Relaxed structures from a DFT study of interstitial H in amorphous Ga-Zn oxide (Ga:Zn = 2:1)

They can include metastable forms and reference structures, such as a clean host or a free molecule. Learned potentials proposed many of the starting structures, and made any amorphous part.

A periodic cell (Ga48HO96Zn24, charge +1), relaxed in r2SCAN:
169
Lattice="12.7984 0 0 0 12.7984 0 0 0 12.7984" pbc="T T T"
O 0.468 0.443 0.086
Ga 8.202 3.162 0.066
O 7.68 9.265 0.115
Ga 6.427 0.357 0.195
Ga 12.566 4.724 0.153
O 10.355 1.465 0.37
O 6.576 4.15 0.449
O 5.421 11.331 0.628
Ga 9.742 12.539 0.763
O 8.995 6.558 0.931
Zn 12.512 7.939 0.858
Ga 3.426 1.474 0.971
O 9.665 4.035 0.994
Ga 4.594 7.527 1.049
O 5.28 1.451 1.234
O 12.353 3.146 1.23
Zn 3.002 4.649 1.178
Zn 7.193 5.855 1.228
O 7.879 12.582 1.213
Zn 9.023 8.48 1.425
Ga 6.541 10.016 1.394
O 12.073 6.024 1.544
O 2.456 2.849 1.675
O 10.915 8.929 1.703
O 2.769 12.741 1.722
Ga 10.65 2.68 1.755
Ga 5.994 3.041 1.884
Zn 0.88 12.527 1.932
O 3.866 6.179 2.037
O 7.733 2.539 2.119
Zn 10.267 5.567 2.145
O 5.647 8.583 2.182
O 10.703 12.12 2.247
O 1.066 7.853 2.295
Zn 4.073 11.574 2.293
O 0.495 10.694 2.5
Ga 0.895 2.803 2.619
Ga 11.453 10.523 2.568
O 7.626 10.49 2.816
O 3.454 9.854 2.938
O 0.268 1.163 3.012
O 4.778 3.777 3.015
O 6.681 5.827 3.045
Ga 7.262 12.293 2.976
Ga 1.665 9.384 3.097
Ga 0.465 6.29 3.155
O 0.542 4.41 3.432
O 10.299 2.281 3.477
O 8.645 8.047 3.481
O 5.463 12.277 3.46
Ga 4.896 5.706 3.578
Zn 10.575 8.145 3.673
Ga 8.475 2.34 3.798
Ga 4.774 8.971 3.904
O 9.601 5.356 3.953
O 8.134 0.522 4.143
Zn 11.555 0.927 4.13
Ga 8.029 6.352 4.15
O 11.854 6.925 4.26
O 10.96 9.919 4.26
O 4.537 7.312 4.606
Zn 7.745 9.462 4.559
Ga 4.09 3.215 4.694
O 1.593 6.243 4.738
O 2.281 2.957 4.754
O 1.786 9.22 4.937
O 2.799 12.47 4.989
Ga 4.615 12.785 5.017
O 7.754 3.329 5.106
O 5.872 9.831 5.078
O 5.133 1.793 5.228
Ga 10.944 5.651 5.227
Ga 1.165 4.457 5.292
O 4.487 4.918 5.292
Zn 1.812 1.224 5.67
O 12.707 1.431 5.694
O 7.381 6.771 5.75
O 10.615 12.332 5.676
Zn 2.034 10.932 5.838
Zn 8.625 12.446 5.758
O 12.104 4.447 5.909
Ga 1.482 7.694 5.863
Ga 11.221 10.566 5.917
Ga 6.783 2.354 6.252
Ga 4.282 6.482 6.3
O 8.047 10.617 6.296
O 0.125 10.745 6.511
O 10.158 6.622 6.636
O 5.131 12.256 6.703
Ga 11.627 0.583 6.847
Ga 6.1 10.677 6.805
O 7.758 0.91 6.948
O 1.833 4.599 7.079
O 2.818 7.259 7.098
Ga 8.364 6.382 7.187
O 0.183 7.539 7.194
O 10.407 9.581 7.274
O 2.764 1.669 7.412
O 10.471 1.859 7.443
Zn 11.478 3.47 7.384
Ga 11.239 7.903 7.519
O 5.746 2.921 7.627
Zn 4.636 1.257 7.681
O 5.413 6.367 7.767
O 5.035 9.331 7.756
O 2.382 10.813 7.839
Zn 1.46 6.224 8.144
Ga 2.074 3.167 8.157
Ga 8.794 10.633 8.159
O 12.625 12.74 8.213
Ga 9.018 1.108 8.276
O 8.054 4.95 8.267
O 7.925 7.852 8.322
Ga 0.603 11.058 8.272
Zn 6.035 4.642 8.443
Ga 6.04 7.933 8.495
O 6.937 11.124 8.519
O 0.241 2.867 8.713
O 9.678 12.205 8.691
Ga 3.627 9.97 8.841
O 10.755 4.328 9.047
O 10.943 7.541 9.297
Ga 0.207 1.174 9.502
O 8.382 2.274 9.492
Ga 9 4.012 9.54
O 5.257 0.927 9.604
Ga 9.235 8.043 9.685
Ga 5.87 11.973 9.727
O 2.796 3.412 9.844
O 0.767 5.598 9.863
O 9.055 9.842 9.87
O 12.758 10.545 9.901
Ga 12.306 4.199 9.988
O 2.621 8.813 9.976
O 1.788 0.569 10.121
Zn 6.558 2.318 10.245
O 4.46 10.934 10.217
O 6.071 4.178 10.32
O 5.648 8.133 10.277
Zn 10.897 11.854 10.32
Zn 3.498 1.674 10.37
O 11.595 0.866 10.613
Zn 12.326 7.04 10.612
O 3.808 6.006 10.854
Ga 3.9 7.795 10.896
Ga 1.156 9.643 11.012
H 7.679 0.011 11.095
O 8.679 7.126 11.13
Ga 2.518 4.699 11.174
O 7.04 12.089 11.277
O 8.799 4.276 11.38
O 12.572 3.289 11.539
Zn 8.438 10.513 11.574
O 11.39 5.686 11.735
Zn 6.954 7.805 11.666
Ga 5.313 4.896 11.798
O 0.233 8.319 11.847
Ga 1.851 12.673 11.828
O 7.308 1.736 12.046
O 2.099 10.867 12.017
O 9.944 11.565 12.034
O 3.49 0.765 12.071
Ga 9.588 5.793 12.083
Zn 4.042 10.598 12.143
Ga 12.02 1.641 12.254
O 3.884 3.897 12.378
O 3.924 8.628 12.556
O 1.526 5.191 12.678
O 5.855 6.583 12.739

A periodic cell (Ga48HO96Zn24, charge +1), relaxed in HSE06:
169
Lattice="12.7984 0 0 0 12.7984 0 0 0 12.7984" pbc="T T T"
O 0.47 0.455 0.092
Ga 8.195 3.17 0.05
Ga 12.556 4.727 0.147
O 7.678 9.268 0.117
Ga 6.431 0.361 0.2
O 10.362 1.449 0.364
O 6.577 4.146 0.448
O 5.418 11.325 0.634
Ga 9.736 12.527 0.745
O 8.991 6.549 0.922
Zn 12.518 7.936 0.86
Ga 3.422 1.464 0.979
O 9.649 4.016 0.991
Ga 4.6 7.521 1.047
O 5.277 1.452 1.221
O 12.336 3.154 1.231
Zn 3 4.651 1.178
Zn 7.191 5.845 1.23
O 7.874 12.575 1.211
Zn 9.028 8.47 1.42
Ga 6.537 10.015 1.389
O 12.077 6.017 1.545
Ga 10.636 2.664 1.739
O 2.467 2.848 1.678
O 10.917 8.922 1.705
O 2.767 12.74 1.732
Ga 5.991 3.035 1.878
Zn 0.875 12.534 1.946
O 3.876 6.178 2.036
O 7.722 2.529 2.12
Zn 10.265 5.555 2.13
O 5.635 8.589 2.176
O 10.701 12.09 2.202
O 1.068 7.851 2.302
Zn 4.072 11.572 2.3
O 0.498 10.69 2.493
Ga 0.891 2.817 2.586
Ga 11.46 10.518 2.56
O 7.604 10.491 2.816
O 0.282 1.186 3.023
O 4.794 3.777 3.019
O 6.683 5.841 3.046
O 3.451 9.854 2.955
Ga 7.254 12.291 2.972
Ga 1.663 9.384 3.099
Ga 0.459 6.292 3.158
O 0.581 4.417 3.419
O 10.29 2.282 3.463
O 8.65 8.052 3.481
O 5.46 12.29 3.462
Ga 4.902 5.711 3.577
Zn 10.58 8.161 3.678
Ga 8.468 2.323 3.789
O 9.605 5.367 3.944
Ga 4.775 8.97 3.903
O 8.134 0.51 4.136
Ga 8.037 6.358 4.144
Zn 11.596 1.036 4.179
O 11.843 6.916 4.25
O 10.987 9.927 4.259
O 4.538 7.315 4.603
Zn 7.733 9.463 4.557
Ga 4.1 3.225 4.693
O 1.574 6.247 4.747
O 2.298 2.971 4.785
O 1.771 9.223 4.937
O 2.806 12.476 5.012
Ga 4.617 12.794 5.019
O 7.765 3.312 5.1
O 5.866 9.827 5.083
O 5.132 1.8 5.234
Ga 10.944 5.647 5.221
Ga 1.169 4.46 5.29
O 4.486 4.929 5.283
Zn 1.834 1.24 5.689
O 12.72 1.425 5.743
O 7.401 6.762 5.746
O 10.617 12.32 5.706
Zn 2.036 10.93 5.847
Zn 8.635 12.448 5.755
O 12.097 4.428 5.883
Ga 1.48 7.699 5.863
Ga 11.23 10.563 5.919
Ga 6.792 2.353 6.247
Ga 4.281 6.486 6.294
O 8.039 10.622 6.306
O 0.127 10.754 6.525
O 10.165 6.609 6.637
O 5.142 12.263 6.695
Ga 6.1 10.683 6.806
Ga 11.626 0.556 6.871
O 7.773 0.919 6.941
O 1.811 4.598 7.088
O 2.816 7.254 7.088
Ga 8.373 6.374 7.184
O 0.177 7.546 7.187
O 10.405 9.571 7.258
O 2.771 1.682 7.44
Zn 11.49 3.458 7.379
O 10.482 1.847 7.45
Ga 11.234 7.9 7.516
O 5.761 2.924 7.618
Zn 4.646 1.268 7.678
O 5.411 6.37 7.756
O 5.048 9.339 7.768
O 2.387 10.804 7.847
Zn 1.442 6.227 8.135
Ga 2.072 3.178 8.169
Ga 8.781 10.645 8.155
O 12.624 12.723 8.234
Ga 9.022 1.111 8.272
O 8.066 4.949 8.267
O 7.92 7.833 8.32
Ga 0.613 11.049 8.28
Zn 6.048 4.645 8.44
Ga 6.04 7.927 8.49
O 6.93 11.148 8.518
O 0.246 2.858 8.724
O 9.67 12.207 8.691
Ga 3.635 9.97 8.847
O 10.763 4.315 9.045
O 10.932 7.551 9.292
Ga 0.213 1.167 9.504
O 8.39 2.275 9.488
Ga 9.011 4.008 9.535
O 5.252 0.933 9.607
Ga 9.226 8.045 9.673
Ga 5.864 11.983 9.728
O 2.78 3.41 9.859
O 0.744 5.603 9.854
O 9.02 9.835 9.852
O 12.772 10.526 9.899
Ga 12.312 4.191 9.983
O 2.635 8.817 9.985
O 1.781 0.558 10.133
Zn 6.566 2.322 10.241
O 4.467 10.935 10.216
O 6.065 4.179 10.32
O 5.647 8.121 10.27
Zn 10.889 11.865 10.316
Zn 3.483 1.659 10.367
O 11.608 0.862 10.615
Zn 12.313 7.04 10.613
O 3.805 6.006 10.858
Ga 3.905 7.79 10.894
Ga 1.161 9.637 11.017
H 7.663 0.021 11.106
O 8.679 7.139 11.126
Ga 2.532 4.693 11.187
O 7.026 12.101 11.28
O 8.798 4.286 11.37
O 12.543 3.293 11.543
Zn 8.423 10.514 11.56
O 11.378 5.697 11.748
Zn 6.951 7.803 11.665
Ga 5.316 4.9 11.794
O 0.236 8.317 11.846
Ga 1.844 12.669 11.84
O 7.312 1.736 12.047
O 2.098 10.866 12.016
O 9.925 11.565 12.013
O 3.467 0.774 12.08
Ga 9.579 5.803 12.07
Zn 4.04 10.588 12.139
Ga 12.018 1.638 12.25
O 3.893 3.912 12.383
O 3.934 8.616 12.552
O 1.52 5.169 12.672
O 5.858 6.577 12.737

A periodic cell (Ga48HO96Zn24, charge +1), relaxed in r2SCAN:
169
Lattice="12.7984 0 0 0 12.7984 0 0 0 12.7984" pbc="T T T"
Ga 6.545 0.403 0.018
O 0.446 0.404 0.097
Ga 8.19 3.212 0.082
O 7.671 9.28 0.147
Ga 12.53 4.703 0.155
O 10.356 1.436 0.372
O 6.551 4.202 0.462
O 5.295 11.164 0.748
Ga 9.734 12.514 0.788
O 9.692 4.04 0.909
O 8.979 6.559 0.943
Zn 12.499 7.925 0.864
Ga 3.462 1.397 0.996
O 5.337 1.416 1.145
Ga 4.529 7.524 1.101
O 12.344 3.139 1.243
Zn 2.96 4.597 1.191
O 7.872 12.634 1.203
Zn 7.164 5.91 1.272
Zn 9.031 8.507 1.383
Ga 6.498 9.955 1.433
O 12.052 6.007 1.546
Ga 10.636 2.668 1.735
O 2.478 2.789 1.676
O 10.912 8.919 1.714
O 2.764 12.719 1.797
Ga 5.981 3.011 1.855
Zn 0.876 12.506 1.952
O 7.746 2.606 2.108
Zn 10.245 5.562 2.146
O 3.86 6.111 2.05
O 5.638 8.5 2.244
O 1.066 7.827 2.289
Zn 4.059 11.502 2.305
O 10.697 12.126 2.288
O 0.478 10.675 2.532
Ga 0.899 2.773 2.598
Ga 11.435 10.516 2.589
O 7.583 10.518 2.826
Ga 7.191 12.323 2.933
O 0.256 1.149 3.022
O 4.797 3.718 3.043
O 3.433 9.792 2.984
O 6.677 5.79 3.085
Ga 1.642 9.353 3.119
Ga 0.463 6.274 3.154
O 0.622 4.404 3.399
O 10.276 2.291 3.462
O 8.618 8.05 3.49
O 5.414 12.315 3.473
Ga 4.893 5.661 3.6
Zn 10.549 8.123 3.663
Ga 8.453 2.345 3.8
Ga 4.764 8.931 3.945
O 9.587 5.355 3.958
O 8.085 0.529 4.124
Zn 11.52 0.907 4.105
Ga 8.018 6.363 4.174
O 11.846 6.915 4.248
O 10.903 9.899 4.264
O 4.525 7.266 4.632
Zn 7.729 9.493 4.55
Ga 4.096 3.178 4.719
O 2.289 2.934 4.779
O 1.58 6.237 4.757
O 1.741 9.194 4.958
O 2.769 12.454 5.021
Ga 4.585 12.762 5.042
O 7.739 3.298 5.144
O 5.856 9.816 5.104
Ga 10.942 5.646 5.226
O 5.118 1.774 5.337
Ga 1.186 4.445 5.282
O 4.498 4.877 5.33
Zn 1.781 1.208 5.678
O 12.675 1.441 5.692
O 10.589 12.315 5.657
Zn 8.595 12.427 5.721
O 7.37 6.742 5.786
Zn 1.995 10.911 5.838
O 12.119 4.436 5.866
Ga 1.467 7.675 5.895
Ga 11.167 10.537 5.922
Ga 6.791 2.303 6.293
Ga 4.275 6.456 6.321
O 8.024 10.619 6.322
O 0.076 10.708 6.502
O 10.173 6.625 6.64
O 5.109 12.227 6.721
Ga 11.62 0.533 6.831
Ga 6.081 10.658 6.842
O 7.772 0.867 6.969
O 1.816 4.572 7.096
O 2.814 7.231 7.119
Ga 8.394 6.437 7.211
O 0.182 7.517 7.242
Zn 11.575 3.392 7.318
O 10.379 9.558 7.294
O 2.786 1.646 7.408
O 10.502 1.835 7.46
Ga 11.238 7.903 7.55
Zn 4.634 1.183 7.709
O 5.843 2.862 7.765
O 5.404 6.352 7.802
O 5.012 9.298 7.767
O 2.336 10.743 7.825
Ga 2.105 3.136 8.16
Zn 1.468 6.199 8.166
Ga 8.745 10.645 8.191
O 12.662 12.707 8.17
Ga 9.05 1.075 8.281
Zn 6.116 4.647 8.33
O 8.097 5.001 8.306
Ga 0.562 10.994 8.265
O 7.919 7.886 8.354
Ga 6.032 7.932 8.527
O 6.896 11.106 8.565
O 0.275 2.812 8.716
O 9.703 12.184 8.679
Ga 3.589 9.934 8.842
O 10.857 4.342 8.981
O 10.913 7.54 9.325
O 8.438 2.325 9.433
Ga 0.195 1.106 9.491
Ga 9.139 4.016 9.469
O 5.229 0.899 9.626
Ga 9.226 8.111 9.736
O 2.833 3.391 9.845
O 0.811 5.554 9.9
O 9.038 9.903 9.921
O 12.731 10.497 9.901
Ga 5.853 11.92 9.855
Ga 12.368 4.137 9.968
O 2.585 8.754 9.972
O 1.775 0.537 10.135
Zn 6.628 2.185 10.128
O 4.368 10.908 10.214
O 5.622 8.116 10.306
Zn 3.478 1.629 10.4
O 6.2 4.314 10.408
Zn 10.835 11.783 10.368
O 11.579 0.804 10.598
Zn 12.302 7.003 10.618
H 7.132 4.51 10.694
O 3.81 5.98 10.877
Ga 3.871 7.781 10.918
Ga 1.137 9.604 11.016
Ga 2.485 4.684 11.163
O 8.645 7.166 11.152
O 8.691 4.369 11.291
O 6.82 11.997 11.41
O 12.527 3.253 11.542
Zn 8.28 10.713 11.566
O 11.356 5.665 11.734
Zn 6.932 7.885 11.71
O 0.217 8.275 11.849
Ga 1.824 12.623 11.837
Ga 5.234 4.973 11.908
O 7.323 1.874 11.978
O 2.066 10.821 12.033
O 3.452 0.713 12.091
Ga 9.562 5.829 12.078
O 9.95 11.486 12.102
Ga 12.001 1.584 12.236
Zn 4.031 10.569 12.163
O 3.869 3.87 12.369
O 3.836 8.575 12.586
O 1.503 5.142 12.683
O 5.83 6.624 12.773

A periodic cell (Ga48HO96Zn24, charge +1), relaxed in HSE06:
169
Lattice="12.7984 0 0 0 12.7984 0 0 0 12.7984" pbc="T T T"
Ga 6.562 0.424 0.017
O 0.451 0.413 0.104
Ga 8.191 3.226 0.078
Ga 12.527 4.706 0.151
O 7.663 9.272 0.154
O 10.365 1.423 0.372
O 6.554 4.199 0.46
O 5.277 11.129 0.758
Ga 9.726 12.506 0.775
O 9.69 4.024 0.911
O 8.976 6.548 0.932
Zn 12.51 7.923 0.867
Ga 3.461 1.387 1
O 5.337 1.42 1.127
Ga 4.532 7.514 1.099
O 12.336 3.142 1.243
Zn 2.962 4.597 1.185
O 7.866 12.629 1.202
Zn 7.161 5.901 1.274
Zn 9.036 8.496 1.383
Ga 6.489 9.941 1.436
O 12.059 5.999 1.546
Ga 10.631 2.653 1.726
O 2.492 2.787 1.68
O 10.916 8.912 1.716
Ga 5.98 3.008 1.846
O 2.764 12.721 1.807
O 3.868 6.107 2.05
Zn 0.874 12.513 1.968
O 7.74 2.6 2.101
Zn 10.247 5.553 2.133
O 5.623 8.494 2.244
O 10.693 12.093 2.243
O 1.069 7.824 2.3
Zn 4.054 11.494 2.308
O 0.483 10.669 2.526
Ga 0.904 2.786 2.573
Ga 11.443 10.51 2.58
O 7.562 10.513 2.828
Ga 7.182 12.315 2.927
O 0.272 1.172 3.037
O 4.811 3.719 3.041
O 3.428 9.79 3.007
O 6.681 5.802 3.088
Ga 1.638 9.351 3.125
Ga 0.46 6.274 3.157
O 0.65 4.408 3.388
O 10.269 2.293 3.453
O 8.625 8.052 3.49
O 5.411 12.322 3.471
Ga 4.901 5.665 3.598
Zn 10.558 8.139 3.672
Ga 8.445 2.326 3.786
Ga 4.761 8.926 3.948
O 9.595 5.367 3.952
O 8.083 0.517 4.111
Zn 11.569 1.027 4.17
Ga 8.028 6.366 4.169
O 11.84 6.906 4.242
O 10.935 9.907 4.264
Zn 7.713 9.486 4.55
O 4.526 7.263 4.631
Ga 4.1 3.186 4.71
O 2.299 2.945 4.799
O 1.566 6.235 4.764
O 1.723 9.192 4.962
O 2.774 12.459 5.035
Ga 4.584 12.771 5.036
O 7.742 3.285 5.124
O 5.848 9.807 5.11
Ga 10.945 5.643 5.223
O 5.114 1.781 5.325
Ga 1.185 4.445 5.28
O 4.497 4.883 5.318
Zn 1.805 1.22 5.695
O 10.59 12.305 5.69
Zn 8.604 12.431 5.715
O 12.69 1.434 5.751
O 12.111 4.414 5.843
O 7.396 6.742 5.781
Zn 1.999 10.907 5.846
Ga 1.466 7.673 5.894
Ga 11.181 10.536 5.925
Ga 6.787 2.307 6.273
Ga 4.273 6.454 6.314
O 8.012 10.626 6.337
O 0.082 10.73 6.513
O 10.185 6.61 6.645
O 5.117 12.238 6.706
Ga 6.074 10.667 6.843
Ga 11.619 0.507 6.862
O 7.778 0.884 6.948
O 1.795 4.565 7.102
O 2.812 7.221 7.108
Ga 8.406 6.432 7.207
O 0.178 7.517 7.234
Zn 11.583 3.385 7.322
O 10.384 9.548 7.277
O 2.79 1.656 7.433
O 10.507 1.826 7.459
Ga 11.238 7.902 7.547
Zn 4.643 1.193 7.704
O 5.845 2.87 7.74
O 5.405 6.352 7.788
O 5.025 9.305 7.779
O 2.348 10.74 7.829
Ga 2.098 3.142 8.171
Zn 1.453 6.198 8.157
Ga 8.715 10.669 8.192
O 12.64 12.685 8.209
Ga 9.04 1.094 8.261
Zn 6.129 4.649 8.325
O 8.107 4.997 8.298
Ga 0.578 10.986 8.274
O 7.915 7.865 8.352
Ga 6.033 7.925 8.519
O 6.876 11.142 8.565
O 0.277 2.803 8.729
O 9.672 12.201 8.683
Ga 3.597 9.934 8.848
O 10.86 4.328 8.988
O 10.906 7.551 9.32
O 8.437 2.331 9.425
Ga 0.199 1.102 9.5
Ga 9.142 4.017 9.467
O 5.226 0.914 9.631
Ga 9.222 8.121 9.72
O 2.817 3.39 9.856
O 0.796 5.554 9.896
O 8.992 9.902 9.902
O 12.763 10.458 9.891
Ga 5.839 11.935 9.863
Ga 12.372 4.133 9.971
O 2.606 8.753 9.976
O 1.767 0.526 10.147
Zn 6.635 2.189 10.133
O 4.37 10.908 10.216
O 5.625 8.103 10.297
Zn 3.463 1.617 10.4
O 6.211 4.317 10.409
Zn 10.778 11.845 10.367
O 11.588 0.818 10.609
Zn 12.294 7.005 10.619
H 7.139 4.513 10.695
O 3.813 5.974 10.872
Ga 3.881 7.771 10.912
Ga 1.149 9.591 11.018
O 8.655 7.185 11.147
Ga 2.495 4.681 11.169
O 8.691 4.383 11.284
O 6.798 12.008 11.419
O 12.511 3.259 11.548
Zn 8.252 10.705 11.565
O 11.35 5.673 11.743
Zn 6.934 7.876 11.706
Ga 1.819 12.616 11.847
Ga 5.238 4.977 11.9
O 0.23 8.266 11.851
O 7.342 1.882 11.977
O 2.064 10.817 12.035
O 3.431 0.72 12.099
Ga 9.559 5.844 12.063
O 9.915 11.495 12.081
Ga 12.008 1.589 12.245
Zn 4.025 10.55 12.163
O 3.878 3.882 12.368
O 3.839 8.552 12.581
O 1.501 5.124 12.677
O 5.832 6.617 12.771

A periodic cell (Ga48HO96Zn24, charge +1), relaxed in r2SCAN:
169
Lattice="12.7984 0 0 0 12.7984 0 0 0 12.7984" pbc="T T T"
Ga 6.5 0.381 0.022
O 0.452 0.413 0.113
Ga 8.241 3.214 0.062
Ga 12.56 4.697 0.147
O 7.69 9.301 0.105
O 10.338 1.484 0.414
O 6.59 4.164 0.44
O 5.294 11.18 0.722
Zn 12.515 7.896 0.842
O 8.985 6.568 0.923
Ga 9.635 12.621 0.852
Ga 3.455 1.42 0.978
O 9.705 4.057 0.994
Ga 4.562 7.503 1.044
O 5.326 1.421 1.128
O 12.378 3.108 1.228
Zn 3.013 4.614 1.173
Zn 7.177 5.871 1.232
O 7.813 12.586 1.219
Zn 9.009 8.494 1.406
Ga 6.502 9.965 1.401
O 12.072 5.995 1.538
O 2.482 2.813 1.668
O 10.917 8.889 1.683
Ga 10.669 2.709 1.785
Ga 6.005 3.006 1.836
O 2.756 12.742 1.781
O 3.857 6.145 2.037
Zn 0.867 12.522 1.97
O 7.756 2.561 2.106
Zn 10.253 5.592 2.147
O 10.723 12.033 2.12
O 5.641 8.509 2.197
O 1.065 7.818 2.28
Zn 4.039 11.507 2.275
Ga 11.468 10.472 2.546
O 0.5 10.67 2.504
Ga 0.933 2.78 2.624
O 7.576 10.489 2.82
O 4.799 3.74 2.99
O 3.435 9.804 2.981
Ga 7.166 12.287 2.964
O 0.268 1.162 3.067
O 6.684 5.809 3.053
Ga 0.458 6.264 3.149
Ga 1.652 9.341 3.098
O 0.534 4.385 3.426
O 10.29 2.288 3.497
O 8.634 8.057 3.463
O 5.396 12.285 3.462
Ga 4.898 5.682 3.569
Zn 10.558 8.131 3.669
Ga 8.453 2.327 3.792
Ga 4.781 8.938 3.912
O 9.593 5.374 3.958
O 8.116 0.502 4.097
Zn 11.599 1.076 4.249
Ga 8.02 6.368 4.151
O 10.936 9.916 4.241
O 11.852 6.921 4.251
O 4.533 7.282 4.611
Zn 7.721 9.461 4.558
O 2.272 2.939 4.737
Ga 4.085 3.195 4.661
O 1.582 6.218 4.735
O 1.702 9.196 4.941
O 2.768 12.468 4.991
Ga 4.581 12.774 5.026
O 7.743 3.322 5.099
O 5.855 9.827 5.087
O 5.113 1.779 5.222
Ga 10.936 5.661 5.234
Ga 1.154 4.437 5.289
O 4.483 4.891 5.277
Zn 1.822 1.22 5.692
O 7.392 6.835 5.748
Zn 8.601 12.447 5.725
O 10.595 12.355 5.66
O 12.722 1.454 5.821
Zn 2.011 10.914 5.785
O 12.088 4.439 5.896
Ga 1.473 7.662 5.866
Ga 11.197 10.583 5.889
Ga 6.749 2.357 6.232
Ga 4.288 6.455 6.298
O 8.02 10.629 6.312
O 0.099 10.86 6.467
O 10.156 6.65 6.633
O 5.101 12.251 6.709
Ga 6.071 10.679 6.824
Ga 11.593 0.543 6.891
O 7.724 0.906 6.917
O 1.809 4.573 7.08
O 2.815 7.224 7.092
Ga 8.362 6.438 7.194
O 0.181 7.545 7.208
O 10.422 9.61 7.275
O 2.756 1.65 7.432
O 10.451 1.858 7.429
Zn 11.482 3.453 7.376
Ga 11.237 7.925 7.52
O 5.723 2.933 7.606
Zn 4.639 1.251 7.699
O 5.013 9.313 7.745
O 5.426 6.364 7.76
O 2.363 10.768 7.789
Zn 1.46 6.208 8.148
Ga 8.975 1.135 8.24
Ga 2.059 3.148 8.165
Ga 8.729 10.656 8.164
Ga 0.615 11.047 8.23
O 8.049 5.007 8.268
O 7.923 7.917 8.332
O 12.498 12.678 8.325
Zn 6.043 4.634 8.446
Ga 6.03 7.937 8.499
O 6.889 11.119 8.559
O 9.652 12.224 8.633
O 0.22 2.852 8.724
Ga 3.602 9.947 8.823
O 10.754 4.344 9.024
O 10.928 7.58 9.299
O 8.384 2.322 9.446
Ga 0.183 1.189 9.543
Ga 8.996 4.054 9.527
O 5.237 0.948 9.611
Ga 9.233 8.111 9.703
O 12.74 10.49 9.848
Ga 5.827 11.977 9.811
O 2.766 3.377 9.856
O 0.75 5.592 9.854
O 9.076 9.917 9.905
Ga 12.283 4.204 9.994
O 2.59 8.773 9.951
Zn 11.088 11.793 9.991
O 1.753 0.531 10.119
O 4.356 10.944 10.184
Zn 6.596 2.284 10.264
O 6.091 4.158 10.315
O 5.632 8.141 10.282
Zn 3.485 1.639 10.37
Zn 12.319 7.035 10.587
O 11.576 0.805 10.654
O 3.811 5.98 10.811
Ga 3.879 7.768 10.884
Ga 1.157 9.611 11
O 8.677 7.17 11.129
Ga 2.536 4.674 11.177
O 8.818 4.324 11.368
O 6.776 12.002 11.383
H 9.339 12.724 11.404
O 12.522 3.261 11.533
Zn 8.151 10.641 11.458
O 11.398 5.688 11.726
Zn 6.945 7.828 11.677
Ga 5.334 4.889 11.783
O 0.197 8.318 11.833
Ga 1.823 12.643 11.836
O 9.67 11.928 11.861
O 7.432 1.788 12.023
O 2.07 10.837 12.011
O 3.445 0.736 12.073
Ga 9.596 5.839 12.069
Zn 4.041 10.568 12.124
Ga 12.008 1.615 12.29
O 3.905 3.895 12.37
O 3.856 8.576 12.549
O 1.525 5.15 12.67
O 5.847 6.586 12.727
